Relaxed structures: P4/mbm RbAlF4(001) on 4H SiC(11-20)

2 cells of RbAlF4(001) on 1 of SiC(11-20), with [100] along [1-100]; the film is strained by +4.9% and −0.9% in the plane and −0.8% along its normal. The learned potential PET-MAD placed the film on the substrate, for up to three pairs of terminations. DFT then relaxed up to 6 Å on each side of the interface, with the rest of the substrate held and the rest of the film rigid, and the same atoms of each slab alone.

The strained slab of P4/mbm RbAlF4(001) alone (12 Al, 48 F and 12 Rb atoms), relaxed in r2SCAN+rVV10:
72
Lattice="5.3243 0 0 0 10.0628 0 0 0 30.72" pbc="T T F"
Rb 2.557 0.276 6.661
Rb 2.557 5.307 6.661
F 5.218 0.279 7.394
F 2.554 2.792 7.413
F 5.218 5.311 7.394
F 2.554 7.823 7.413
Al 5.217 0.277 9.148
Al 5.217 5.308 9.148
F 3.703 1.352 9.166
F 1.067 1.697 9.173
Al 2.555 2.793 9.17
F 4.043 3.887 9.168
F 1.408 4.234 9.164
F 3.702 6.384 9.166
F 1.067 6.729 9.173
Al 2.555 7.824 9.17
F 4.043 8.919 9.168
F 1.408 9.265 9.164
F 5.217 0.276 10.907
F 2.557 2.794 10.923
F 5.217 5.307 10.907
F 2.557 7.825 10.923
Rb 2.56 0.278 12.267
Rb 5.223 2.793 12.266
Rb 2.56 5.309 12.267
Rb 5.223 7.824 12.266
F 5.223 0.277 13.604
F 2.563 2.793 13.604
F 5.223 5.309 13.604
F 2.563 7.825 13.604
Al 5.223 0.277 15.357
F 3.678 1.313 15.356
F 1.017 1.755 15.355
Al 2.562 2.793 15.357
F 4.107 3.83 15.357
F 1.444 4.271 15.357
Al 5.223 5.309 15.357
F 3.678 6.345 15.356
F 1.017 6.787 15.355
Al 2.562 7.824 15.357
F 4.107 8.862 15.357
F 1.444 9.302 15.357
F 5.223 0.278 17.11
F 2.562 2.793 17.111
F 5.223 5.31 17.11
F 2.562 7.824 17.111
Rb 2.56 0.278 18.448
Rb 5.223 2.793 18.447
Rb 2.56 5.309 18.448
Rb 5.223 7.824 18.447
F 5.219 0.271 19.807
F 2.545 2.8 19.822
F 5.219 5.303 19.807
F 2.545 7.831 19.822
Al 5.214 0.277 21.56
F 3.728 1.373 21.551
F 1.043 1.71 21.568
Al 2.552 2.792 21.58
F 4.062 3.873 21.568
F 1.372 4.208 21.58
Al 5.214 5.309 21.56
F 3.728 6.404 21.551
F 1.043 6.741 21.568
Al 2.552 7.823 21.58
F 4.062 8.905 21.568
F 1.372 9.239 21.58
F 5.206 0.286 23.322
F 2.562 2.783 23.341
F 5.206 5.318 23.322
F 2.562 7.815 23.341
Rb 5.226 2.801 24.071
Rb 5.226 7.832 24.071
